Relaxed crystal structures

Gd2NiO4 (I4/mmm), relaxed in r2SCAN+U:
{"group": "I4/mmm", "cell": {"a": 3.799, "c": 11.915}, "sites": [["Gd", "4e", 0, 0, 0.3645], ["Ni", "2a", 0, 0, 0], ["O", "4c", 0, 0.5, 0], ["O", "4e", 0, 0, 0.1804]]}
